Relaxed structures from a DFT study of interstitial H in amorphous In-Ga-Zn oxide (In:Ga:Zn = 4:2:3)

They can include metastable forms and reference structures, such as a clean host or a free molecule. Learned potentials proposed many of the starting structures, and made any amorphous part.

A periodic cell (Ga16HIn32O96Zn24, charge +1), relaxed in HSE06:
169
Lattice="12.9624 0 0 0 12.9624 0 0 0 12.9624" pbc="T T T"
O 4.417 2.265 0.041
Ga 0.824 9.064 0.014
In 1.063 5.65 0.266
O 2.363 10.058 0.28
Zn 4.62 4.261 0.453
Zn 2.662 1.659 0.649
Zn 1.549 11.841 0.609
O 9.549 12.288 0.636
Zn 4.971 11.764 0.78
O 12.642 12.001 0.753
Ga 9.606 1.107 0.981
In 6.312 1.641 1
O 9.567 5.071 0.984
O 12.826 4.112 1.152
O 7.593 7.624 1.187
O 3.11 12.743 1.188
In 9.709 7.345 1.332
O 4.045 7.37 1.314
O 12.484 9.064 1.262
In 7.466 9.674 1.364
In 11.023 10.76 1.354
O 11.248 1.693 1.453
H 7.423 3.964 1.456
Zn 5.913 6.757 1.455
O 6.502 3.676 1.564
O 1.033 1.823 1.716
Zn 3.482 9.236 1.725
O 5.243 10.102 1.85
Zn 11.139 4.759 1.968
O 9.559 9.416 2.087
O 5.563 0.115 2.202
O 8.194 1.277 2.204
O 1.168 6.362 2.154
In 12.624 0.29 2.531
O 4.095 4.3 2.519
O 11.174 6.745 2.675
Ga 0.324 3.201 2.923
In 3.061 6.509 2.945
In 0.046 7.941 2.978
Zn 7.308 12.647 3.037
O 2.221 8.714 3.132
O 7.514 10.754 3.212
O 11.175 11.909 3.153
In 3.348 12.679 3.199
O 6.116 6.038 3.258
Ga 5.943 4.224 3.397
O 11.726 4.04 3.676
O 1.286 12.112 3.796
Ga 3.346 3.162 3.855
Zn 8.544 1.981 4.029
O 1.7 3.945 3.972
Zn 9.057 9.739 4.029
O 12.886 1.71 4.103
O 7.58 3.685 4.101
In 5.675 10.218 4.068
O 3.09 1.398 4.279
Zn 11.209 5.836 4.42
O 12.599 9.458 4.382
Zn 1.744 10.191 4.36
O 3.846 11.113 4.408
Ga 6.644 7.143 4.601
O 5.208 8.279 4.604
O 4.983 3.262 4.73
O 8.238 8.058 4.658
O 7.357 0.529 4.833
O 2.954 6.314 4.962
O 12.912 6.676 4.992
In 11.73 11.298 5.044
Zn 11.511 2.589 5.165
In 1.258 0.604 5.47
O 9.648 2.336 5.57
In 1.259 5.199 5.595
O 9.698 10.819 5.572
In 5.787 1.614 5.685
O 9.878 5.621 5.747
In 8.205 4.301 5.934
O 6.377 10.932 5.92
In 3.593 8.032 5.972
Zn 8.032 11.924 5.972
O 12.306 0.005 6.128
O 6.96 6.137 6.164
O 1.858 9.234 6.152
In 12.9 8.361 6.253
Zn 4.136 11.395 6.399
O 12.552 3.791 6.504
In 8.917 7.369 6.553
O 4.829 0.295 6.901
O 2.318 12.142 6.859
O 1.909 1.91 6.965
O 6.979 2.71 7.021
O 10.889 7.923 7.042
O 12.368 10.308 6.995
Zn 10.969 4.65 7.215
O 4.312 9.595 7.21
O 1.895 4.75 7.511
O 4.341 6.774 7.547
In 8.995 1.894 7.636
O 8.371 9.241 7.582
Zn 6.367 9.865 7.56
In 10.353 9.945 7.588
O 9.204 3.989 7.739
Ga 0.894 3.192 7.77
O 7.997 12.9 7.835
Zn 3.174 0.767 7.894
In 1.238 10.765 7.936
Ga 6.287 6.449 7.955
Zn 11.812 12.914 7.996
O 0.299 7.689 8.276
Zn 6.005 12.807 8.444
O 10.773 1.511 8.5
O 8.211 6.586 8.476
O 5.765 4.798 8.72
In 3.571 5.196 8.683
O 6.176 8.164 8.73
O 10.484 11.633 8.679
Ga 6.438 3.09 8.812
Ga 11.509 7.328 8.833
O 11.027 5.534 8.949
In 4.145 8.569 9.056
O 5.779 11.038 9.134
O 5.619 1.554 9.344
Ga 8.858 12.079 9.269
O 0.228 12.201 9.252
O 0.374 2.635 9.409
Zn 8.993 5.023 9.39
O 2.253 9.684 9.481
In 8.253 8.468 9.591
O 10.409 8.704 9.575
O 8.06 2.701 9.692
O 3.154 0.429 9.795
O 3.364 3.583 9.899
O 3.122 6.872 10.033
Zn 11.447 2.235 10.078
In 1.169 7.828 10.189
In 1.216 0.896 10.322
O 8.282 10.647 10.291
Zn 11.976 5.177 10.628
O 12.192 7.168 10.697
O 9.013 0.092 10.845
In 4.659 1.043 11.113
In 6.212 10.278 11.058
Ga 8.079 1.64 11.162
Ga 2.227 3.87 11.227
O 8.51 5.172 11.25
O 4.365 9.076 11.189
In 3.014 10.783 11.19
O 0.763 4.958 11.293
O 7.175 8.35 11.313
In 12.362 11.717 11.307
O 12.204 0.91 11.377
Ga 11.139 8.737 11.36
O 12.945 9.57 11.374
O 11.141 3.62 11.538
O 1.5 12.119 11.622
O 4.705 11.878 11.816
O 6.583 1.07 12.025
O 1.644 2.269 12.004
Zn 7.406 6.601 11.995
O 10.655 10.602 11.967
Ga 8.952 11.494 11.99
In 3.858 7.031 12.091
O 1.673 7.54 12.33
Ga 9.529 4.159 12.365
O 10.031 7.779 12.377
O 2.992 4.973 12.619
O 5.615 5.899 12.628
O 8.908 2.384 12.676
O 7.293 10.965 12.772
In 12.582 2.363 12.901

A periodic cell (Ga16HIn32O96Zn24, charge -1), relaxed in r2SCAN:
169
Lattice="12.9624 0 0 0 12.9624 0 0 0 12.9624" pbc="T T T"
Ga 0.81 9.153 0.019
O 2.33 10.182 0.242
In 1.106 5.678 0.3
Zn 4.588 4.206 0.487
Zn 1.565 12.029 0.617
O 9.524 12.331 0.646
Zn 4.974 11.85 0.758
O 12.634 12.009 0.752
Zn 2.739 1.999 0.888
O 9.671 5.161 0.912
Ga 9.556 1.165 0.978
In 6.183 1.77 1.027
O 12.837 4.166 1.159
O 12.411 9.076 1.212
O 3.126 12.882 1.203
O 6.394 3.806 1.28
In 9.692 7.338 1.304
O 4.057 7.44 1.325
O 7.555 7.58 1.261
In 7.439 9.642 1.336
In 10.986 10.798 1.346
Zn 5.888 6.629 1.43
O 11.193 1.745 1.48
Zn 3.494 9.37 1.602
O 0.928 1.802 1.703
O 5.255 10.139 1.801
Zn 11.115 4.723 2.001
O 3.527 3.429 2.067
O 9.551 9.413 2.083
O 5.582 0.099 2.181
O 8.171 1.337 2.211
O 1.139 6.477 2.17
In 12.594 0.315 2.552
O 11.113 6.762 2.72
Ga 0.357 3.22 2.929
In 2.978 6.906 3.006
In 12.88 7.984 2.968
O 2.185 8.916 3.027
Zn 7.341 12.67 2.978
Ga 6.52 4.081 3.083
O 5.981 5.861 3.245
O 7.52 10.763 3.182
O 11.13 11.938 3.168
In 3.415 12.814 3.215
O 11.704 4.026 3.689
O 5.543 2.703 3.836
O 1.301 12.183 3.801
Ga 3.523 3.22 3.908
O 8.116 3.886 3.929
Zn 8.63 1.965 4.032
O 1.681 3.942 3.958
Zn 9.031 9.721 4.005
In 5.67 10.214 4.021
O 12.902 1.724 4.141
Zn 1.756 10.301 4.348
Zn 11.196 5.806 4.444
O 12.566 9.489 4.379
O 3.854 11.147 4.383
O 3.255 1.399 4.533
Ga 6.566 7.056 4.521
O 5.139 8.237 4.491
O 8.144 8.04 4.607
O 7.46 0.482 4.815
O 2.848 6.482 4.965
O 12.885 6.681 4.993
In 11.725 11.334 5.061
Zn 11.527 2.57 5.201
H 3.896 4.032 5.234
In 1.307 0.673 5.497
In 5.737 1.534 5.503
In 1.278 5.167 5.539
O 9.679 2.277 5.622
O 9.688 10.783 5.558
O 9.887 5.642 5.798
In 8.212 4.299 5.925
O 6.384 10.905 5.888
Zn 8.043 11.906 5.926
In 3.589 8.105 6
O 6.926 6.12 6.131
O 1.84 9.315 6.13
O 12.324 0.036 6.154
In 12.901 8.367 6.248
Zn 4.137 11.43 6.362
O 12.52 3.775 6.531
In 8.878 7.393 6.513
O 4.856 0.289 6.87
O 6.908 2.727 6.898
O 2.338 12.173 6.853
O 10.865 7.937 7.035
O 12.352 10.323 6.992
O 1.875 1.915 7.097
Zn 10.959 4.643 7.239
O 4.321 9.645 7.208
O 1.813 4.84 7.526
O 4.337 6.796 7.524
In 8.965 1.874 7.635
O 8.344 9.255 7.573
Zn 6.372 9.886 7.553
In 10.338 9.959 7.589
Ga 0.87 3.249 7.819
O 9.175 3.982 7.755
O 7.98 12.884 7.82
Zn 3.22 0.787 7.912
Ga 6.266 6.459 7.936
In 1.219 10.821 7.928
Zn 11.814 0.01 8.012
O 0.272 7.722 8.295
Zn 6.004 12.811 8.414
O 10.757 1.543 8.527
O 8.187 6.593 8.458
Ga 6.386 3.078 8.722
O 5.738 4.801 8.69
In 3.535 5.215 8.653
O 6.16 8.177 8.73
O 10.486 11.666 8.67
Ga 11.478 7.344 8.833
O 11.008 5.545 8.964
In 4.127 8.61 9.066
O 5.758 11.051 9.115
O 5.529 1.561 9.26
Ga 8.851 12.089 9.265
O 0.223 12.261 9.253
Zn 8.97 5.032 9.38
O 0.325 2.719 9.465
O 2.227 9.716 9.464
O 7.986 2.653 9.646
In 8.229 8.479 9.606
O 10.387 8.74 9.563
O 3.137 0.327 9.791
O 3.275 3.571 9.829
O 3.103 6.904 10.005
Zn 11.399 2.285 10.107
In 1.14 7.825 10.221
In 1.228 0.984 10.345
O 8.261 10.658 10.28
Zn 11.983 5.199 10.65
O 12.131 7.2 10.723
O 9.022 0.11 10.831
In 4.663 1.03 11.094
In 6.183 10.313 11.067
In 2.973 10.884 11.13
Ga 8.036 1.641 11.166
Ga 2.225 3.918 11.227
O 8.49 5.193 11.222
O 4.326 9.127 11.185
O 0.808 5.101 11.255
O 7.138 8.379 11.334
In 12.338 11.774 11.31
O 12.171 0.955 11.382
Ga 11.109 8.783 11.364
O 12.924 9.612 11.359
O 11.14 3.667 11.539
O 1.461 12.207 11.633
O 4.707 11.872 11.806
O 1.624 2.359 12.047
Zn 7.379 6.609 11.972
O 10.628 10.645 11.96
Ga 8.928 11.535 11.997
O 6.609 0.994 12.069
In 3.859 7.086 12.074
O 9.899 7.898 12.345
Ga 9.499 4.18 12.36
O 1.675 7.614 12.357
O 5.6 5.998 12.548
O 8.941 2.401 12.615
O 3.034 5.039 12.582
O 4.393 2.248 12.76
O 7.29 10.981 12.774
In 12.576 2.382 12.932

A periodic cell (Ga16HIn32O96Zn24, charge -1), relaxed in HSE06:
169
Lattice="12.9624 0 0 0 12.9624 0 0 0 12.9624" pbc="T T T"
Ga 0.819 9.138 0.025
O 2.342 10.164 0.232
In 1.098 5.672 0.302
Zn 4.551 4.175 0.52
Zn 1.57 12.006 0.609
O 9.528 12.323 0.63
O 12.638 12.01 0.747
Zn 4.949 11.867 0.766
Zn 2.734 1.978 0.896
O 9.656 5.173 0.893
Ga 9.556 1.155 0.966
In 6.194 1.77 0.995
O 12.828 4.167 1.153
O 12.433 9.106 1.225
O 3.115 12.864 1.233
O 6.355 3.782 1.324
In 9.65 7.35 1.304
O 4.046 7.434 1.33
In 10.992 10.805 1.338
Zn 5.9 6.658 1.432
O 7.542 7.646 1.362
In 7.444 9.688 1.367
O 11.194 1.727 1.456
Zn 3.517 9.374 1.602
O 0.905 1.8 1.701
O 5.263 10.167 1.817
Zn 11.114 4.758 1.977
O 3.517 3.385 2.086
O 1.106 6.523 2.14
O 9.559 9.438 2.08
O 5.586 0.134 2.161
O 8.186 1.337 2.205
In 12.586 0.316 2.544
O 11.083 6.774 2.716
Ga 0.322 3.211 2.925
In 2.93 6.937 2.989
In 12.833 7.992 2.961
O 2.198 8.937 3.013
Zn 7.32 12.692 2.983
Ga 6.474 4.074 3.122
O 5.996 5.869 3.248
O 7.516 10.781 3.205
O 11.159 11.921 3.162
In 3.383 12.806 3.235
O 11.669 4.019 3.666
O 1.289 12.166 3.809
O 5.485 2.748 3.944
Ga 3.469 3.2 3.928
O 1.637 3.969 3.925
Zn 8.637 1.969 4.031
O 8.072 3.866 3.958
Zn 9.033 9.715 4.005
In 5.678 10.224 4.041
O 12.876 1.714 4.135
Zn 11.214 5.799 4.443
O 12.564 9.468 4.39
Zn 1.75 10.286 4.352
O 3.876 11.165 4.388
O 3.166 1.392 4.511
Ga 6.587 7.059 4.52
O 5.179 8.258 4.526
O 8.165 8.033 4.627
O 7.463 0.49 4.819
O 2.864 6.501 4.937
O 12.902 6.669 5.004
In 11.733 11.318 5.053
Zn 11.522 2.592 5.198
H 3.766 4.027 5.272
In 1.282 0.66 5.492
In 5.785 1.547 5.547
In 1.321 5.173 5.528
O 9.678 2.276 5.631
O 9.707 10.781 5.553
O 9.89 5.644 5.794
In 8.225 4.303 5.933
O 6.392 10.912 5.9
Zn 8.055 11.908 5.93
In 3.61 8.102 5.997
O 6.937 6.116 6.13
O 1.858 9.288 6.115
O 12.333 12.958 6.154
In 12.924 8.356 6.25
Zn 4.127 11.43 6.371
O 12.517 3.777 6.533
In 8.893 7.388 6.516
O 4.853 0.305 6.865
O 6.928 2.737 6.921
O 2.33 12.161 6.867
O 10.879 7.933 7.034
O 12.375 10.301 6.996
O 1.847 1.901 7.081
Zn 10.967 4.662 7.238
O 4.316 9.638 7.219
O 1.827 4.827 7.507
O 4.334 6.792 7.522
In 8.977 1.883 7.644
O 8.364 9.248 7.563
Zn 6.372 9.886 7.556
In 10.355 9.946 7.568
O 9.188 3.982 7.75
Ga 0.87 3.246 7.804
O 7.985 12.898 7.822
Zn 3.204 0.793 7.897
Ga 6.268 6.454 7.923
In 1.211 10.83 7.947
Zn 11.808 -0.001 8.012
O 0.288 7.725 8.294
O 8.19 6.601 8.447
Zn 6.008 12.817 8.41
O 10.747 1.524 8.544
O 10.467 11.653 8.622
Ga 6.394 3.083 8.735
O 5.74 4.804 8.689
In 3.529 5.23 8.65
O 6.16 8.17 8.71
Ga 11.498 7.353 8.832
O 11.019 5.561 8.964
In 4.137 8.606 9.065
O 5.779 11.054 9.126
O 5.544 1.565 9.274
Ga 8.853 12.081 9.252
O 0.215 12.254 9.269
Zn 8.995 5.05 9.361
O 0.342 2.707 9.452
O 2.238 9.727 9.469
O 7.992 2.644 9.64
In 8.247 8.488 9.576
O 10.398 8.735 9.562
O 3.133 0.383 9.787
O 3.278 3.619 9.842
O 3.102 6.92 10.005
Zn 11.426 2.277 10.106
In 1.149 7.853 10.214
O 8.273 10.649 10.266
In 1.23 0.981 10.355
Zn 11.984 5.212 10.658
O 12.158 7.212 10.708
O 9.014 0.095 10.82
In 4.666 1.022 11.088
In 6.201 10.292 11.059
In 2.988 10.856 11.15
Ga 8.045 1.631 11.154
Ga 2.221 3.917 11.238
O 8.483 5.163 11.199
O 4.346 9.115 11.177
O 0.798 5.081 11.283
O 7.165 8.347 11.293
In 12.366 11.775 11.329
O 12.196 0.952 11.391
Ga 11.126 8.789 11.358
O 12.939 9.611 11.37
O 11.133 3.671 11.533
O 1.487 12.193 11.623
Zn 7.3 6.543 11.847
O 4.708 11.865 11.802
O 10.651 10.657 11.939
Ga 8.944 11.522 11.98
O 6.61 1.004 12.054
O 1.619 2.359 12.05
In 3.838 7.075 12.082
O 1.676 7.606 12.348
Ga 9.496 4.176 12.354
O 9.965 7.898 12.373
O 8.939 2.395 12.606
O 3.022 5.039 12.601
O 5.58 6.009 12.557
O 7.315 10.943 12.748
O 4.391 2.226 12.752
In 12.579 2.383 12.933

A periodic cell (Ga16HIn32O96Zn24, charge -1), relaxed in r2SCAN:
169
Lattice="12.9624 0 0 0 12.9624 0 0 0 12.9624" pbc="T T T"
Ga 0.824 9.082 0.031
O 2.412 10.041 0.121
In 1.182 5.692 0.367
Zn 4.654 4.279 0.485
Zn 2.662 1.63 0.648
O 9.557 12.318 0.635
Zn 1.58 11.737 0.68
Zn 4.974 11.739 0.783
O 12.667 11.967 0.77
O 9.74 5.153 0.938
Ga 9.629 1.139 0.988
In 6.308 1.714 1.01
O 12.283 8.964 1.059
O 4.042 7.441 1.179
O 7.615 7.601 1.184
O 3.116 12.708 1.206
O 12.94 4.143 1.252
In 9.773 7.37 1.28
In 11.007 10.775 1.348
Zn 5.892 6.782 1.371
In 7.452 9.658 1.374
O 11.279 1.731 1.456
O 6.268 3.681 1.513
O 1.091 1.816 1.771
Zn 3.384 9.208 1.773
O 5.228 10.079 1.878
Zn 11.219 4.788 2.016
O 9.552 9.426 2.068
O 5.588 0.098 2.178
O 8.223 1.275 2.218
O 1.264 6.563 2.213
O 3.743 4.448 2.37
In 12.667 0.311 2.525
O 1.65 9.474 2.644
O 11.204 6.765 2.675
In 12.945 8.099 2.927
Ga 0.394 3.202 2.986
In 3.219 6.431 2.968
Zn 7.333 12.639 3.014
O 11.182 11.96 3.145
Ga 6.304 4.258 3.24
O 6.043 6.089 3.224
O 7.551 10.749 3.242
In 3.454 12.803 3.21
H 3.57 8.194 3.573
O 11.785 4.073 3.728
Ga 3.497 3.329 3.823
O 1.368 12.305 3.848
Zn 8.578 1.978 4.023
O 7.918 3.827 3.974
Zn 9.144 9.701 4.033
O 12.863 1.714 4.139
O 1.74 3.781 4.148
In 5.685 10.217 4.072
Zn 1.898 10.372 4.308
O 3.574 1.52 4.356
Zn 11.212 5.901 4.431
O 12.078 9.335 4.404
O 3.854 11.155 4.401
O 5.207 3.504 4.573
Ga 6.768 7.115 4.559
O 8.413 7.955 4.582
O 7.304 0.587 4.795
O 2.986 6.174 5.047
O 12.927 6.669 5.003
O 5.539 8.37 4.971
In 11.676 11.315 5.05
Zn 11.491 2.621 5.176
In 1.202 0.644 5.547
In 5.626 1.656 5.537
O 9.65 2.289 5.598
In 1.243 5.182 5.63
O 9.634 10.881 5.583
O 9.941 5.586 5.791
In 8.228 4.272 5.942
In 3.617 8.004 5.858
O 1.825 9.228 5.901
O 6.321 11.03 5.94
Zn 7.991 11.988 5.938
O 7.019 6.098 6.145
O 12.252 0.022 6.168
In 12.867 8.38 6.201
Zn 4.149 11.428 6.406
O 12.544 3.747 6.541
In 8.943 7.336 6.558
O 4.802 0.337 6.891
O 2.3 12.159 6.859
O 1.934 1.935 7.005
O 6.928 2.704 6.953
O 12.366 10.33 6.983
O 10.892 7.92 7.065
O 4.217 9.61 7.163
Zn 10.987 4.632 7.253
O 4.345 6.78 7.526
O 8.358 9.226 7.548
Zn 6.341 9.842 7.483
In 8.962 1.878 7.646
O 1.82 4.792 7.599
In 10.333 9.953 7.575
Ga 0.886 3.203 7.824
O 9.207 3.975 7.769
O 7.973 12.906 7.832
Zn 3.188 0.771 7.932
Ga 6.278 6.455 7.914
In 1.197 10.809 7.952
Zn 11.783 12.944 8.037
O 0.3 7.757 8.274
Zn 5.985 12.818 8.402
O 10.749 1.529 8.539
O 8.202 6.569 8.492
O 5.749 4.798 8.697
In 3.558 5.208 8.681
O 6.177 8.187 8.67
O 10.467 11.645 8.679
Ga 6.401 3.079 8.757
Ga 11.514 7.344 8.839
O 11.042 5.536 8.973
In 4.122 8.581 8.994
O 5.764 11.048 9.076
O 5.556 1.56 9.309
Ga 8.833 12.082 9.265
O 0.208 12.239 9.271
O 0.337 2.634 9.444
Zn 8.987 5.01 9.407
O 2.227 9.724 9.445
In 8.239 8.469 9.589
O 10.405 8.734 9.565
O 8.016 2.682 9.669
O 3.145 0.33 9.806
O 3.293 3.546 9.857
O 3.095 6.889 10.001
Zn 11.406 2.25 10.12
In 1.153 7.889 10.203
O 8.261 10.652 10.287
In 1.215 0.917 10.354
Zn 11.983 5.204 10.674
O 12.17 7.182 10.711
O 9.013 0.1 10.839
In 6.189 10.303 11.034
In 4.659 1.039 11.123
O 4.356 9.117 11.092
In 3.002 10.86 11.123
Ga 8.076 1.653 11.167
Ga 2.237 3.89 11.25
O 8.515 5.168 11.255
O 7.117 8.362 11.294
O 12.939 9.599 11.348
O 12.175 0.939 11.417
O 0.719 4.904 11.429
Ga 11.123 8.764 11.37
In 12.362 11.748 11.362
O 11.142 3.633 11.557
O 1.492 12.184 11.68
O 4.728 11.88 11.817
O 6.599 1.061 12.036
O 1.64 2.281 12.022
Zn 7.464 6.639 12.013
In 3.903 7.087 12.03
O 10.631 10.623 11.963
Ga 8.934 11.511 11.998
O 1.651 7.548 12.312
O 9.88 7.837 12.283
Ga 9.521 4.171 12.398
O 5.659 5.938 12.549
O 3.062 4.999 12.559
O 8.933 2.389 12.668
O 7.284 10.973 12.782
O 4.364 2.215 12.929
In 12.603 2.455 12.905

A periodic cell (Ga16HIn32O96Zn24, charge -1), relaxed in HSE06:
169
Lattice="12.9624 0 0 0 12.9624 0 0 0 12.9624" pbc="T T T"
Ga 0.821 9.072 0.026
O 2.41 10.028 0.106
In 1.187 5.694 0.366
Zn 4.643 4.275 0.495
Zn 2.646 1.608 0.639
O 9.561 12.317 0.624
Zn 1.583 11.708 0.698
Zn 4.956 11.74 0.784
O 12.669 11.968 0.779
O 9.754 5.163 0.936
Ga 9.623 1.138 0.982
In 6.29 1.711 1.006
O 12.291 8.992 1.067
O 4.042 7.435 1.155
O 7.615 7.632 1.177
O 3.102 12.701 1.236
O 12.955 4.144 1.256
In 9.763 7.381 1.282
In 11.003 10.781 1.347
Zn 5.897 6.793 1.371
In 7.451 9.675 1.377
O 11.275 1.718 1.452
O 6.24 3.655 1.54
O 1.075 1.81 1.781
Zn 3.395 9.199 1.759
O 5.233 10.082 1.88
Zn 11.248 4.824 2.009
O 9.548 9.441 2.068
O 5.589 0.099 2.151
O 8.225 1.275 2.211
O 1.249 6.583 2.197
O 3.741 4.481 2.382
In 12.656 0.316 2.531
O 1.652 9.487 2.612
O 11.199 6.79 2.68
In 12.947 8.123 2.915
Ga 0.396 3.19 2.997
In 3.193 6.447 2.957
Zn 7.315 12.651 3.01
O 11.214 11.936 3.148
O 6.101 6.09 3.211
O 7.53 10.752 3.239
In 3.44 12.811 3.229
Ga 6.312 4.262 3.254
H 3.583 8.178 3.54
O 11.795 4.076 3.72
Ga 3.518 3.361 3.832
O 1.379 12.316 3.871
Zn 8.568 1.974 4.031
O 7.915 3.819 3.994
Zn 9.11 9.701 4.032
In 5.676 10.215 4.073
O 12.848 1.701 4.152
O 1.748 3.764 4.152
O 3.667 1.544 4.301
Zn 1.911 10.351 4.291
Zn 11.229 5.907 4.437
O 12.139 9.333 4.426
O 3.862 11.165 4.398
O 5.214 3.543 4.601
Ga 6.768 7.115 4.567
O 8.403 7.96 4.607
O 7.286 0.59 4.791
O 5.518 8.36 4.938
O 2.998 6.158 5.031
O 12.934 6.649 5.04
In 11.668 11.284 5.052
Zn 11.483 2.649 5.171
In 5.622 1.669 5.53
In 1.148 0.603 5.572
O 9.648 2.283 5.608
In 1.264 5.174 5.622
O 9.639 10.868 5.576
O 9.934 5.588 5.788
O 1.861 9.151 5.829
In 8.226 4.277 5.948
In 3.631 7.975 5.861
O 6.326 11.013 5.932
Zn 7.985 11.989 5.941
O 7.021 6.099 6.148
In 12.911 8.37 6.215
O 12.23 12.931 6.183
Zn 4.12 11.411 6.41
O 12.536 3.748 6.553
In 8.954 7.332 6.562
O 4.789 0.338 6.871
O 2.273 12.133 6.891
O 1.905 1.906 6.981
O 6.923 2.704 6.952
O 12.395 10.299 7.01
O 10.904 7.917 7.062
O 4.213 9.593 7.169
Zn 10.981 4.646 7.258
O 4.341 6.772 7.53
O 8.374 9.216 7.543
Zn 6.336 9.843 7.487
In 8.955 1.89 7.65
O 1.848 4.756 7.57
In 10.346 9.934 7.566
Ga 0.887 3.189 7.808
O 9.197 3.979 7.765
O 7.972 12.919 7.828
Zn 3.181 0.771 7.922
Ga 6.277 6.449 7.912
In 1.152 10.858 8.036
Zn 11.744 12.951 8.053
O 0.314 7.739 8.279
Zn 5.982 12.827 8.38
O 8.201 6.576 8.484
O 10.715 1.528 8.569
O 10.432 11.634 8.63
O 5.744 4.795 8.69
In 3.552 5.216 8.679
O 6.173 8.18 8.654
Ga 6.394 3.076 8.753
Ga 11.525 7.347 8.838
O 11.042 5.546 8.979
In 4.127 8.581 8.992
O 5.784 11.056 9.079
O 5.551 1.56 9.31
Ga 8.82 12.077 9.254
O 0.168 12.261 9.314
O 0.346 2.613 9.427
Zn 8.991 5.027 9.404
O 2.222 9.739 9.461
In 8.246 8.474 9.565
O 10.409 8.729 9.561
O 8.001 2.68 9.666
O 3.129 0.382 9.808
O 3.284 3.585 9.865
O 3.098 6.904 9.999
Zn 11.427 2.247 10.132
In 1.158 7.895 10.202
O 8.267 10.648 10.277
In 1.211 0.924 10.38
Zn 11.982 5.223 10.687
O 12.183 7.199 10.7
O 8.987 0.093 10.829
In 6.202 10.291 11.02
In 4.663 1.031 11.118
O 4.369 9.114 11.078
In 3.008 10.84 11.144
Ga 8.073 1.655 11.163
Ga 2.23 3.897 11.258
O 8.525 5.165 11.257
O 7.134 8.352 11.256
O 12.188 0.947 11.444
O 0.72 4.916 11.437
Ga 11.132 8.778 11.361
O 12.941 9.608 11.355
In 12.38 11.762 11.414
O 11.15 3.642 11.568
O 1.509 12.181 11.685
O 4.725 11.875 11.809
O 6.594 1.087 12.036
O 1.621 2.297 12.032
Zn 7.438 6.625 11.985
In 3.899 7.078 12.026
O 10.643 10.641 11.952
Ga 8.939 11.508 11.987
O 1.645 7.545 12.305
O 9.927 7.847 12.304
Ga 9.528 4.175 12.404
O 5.65 5.938 12.549
O 3.055 5.003 12.564
O 8.946 2.388 12.654
O 7.298 10.947 12.761
O 4.35 2.2 12.916
In 12.596 2.463 12.922
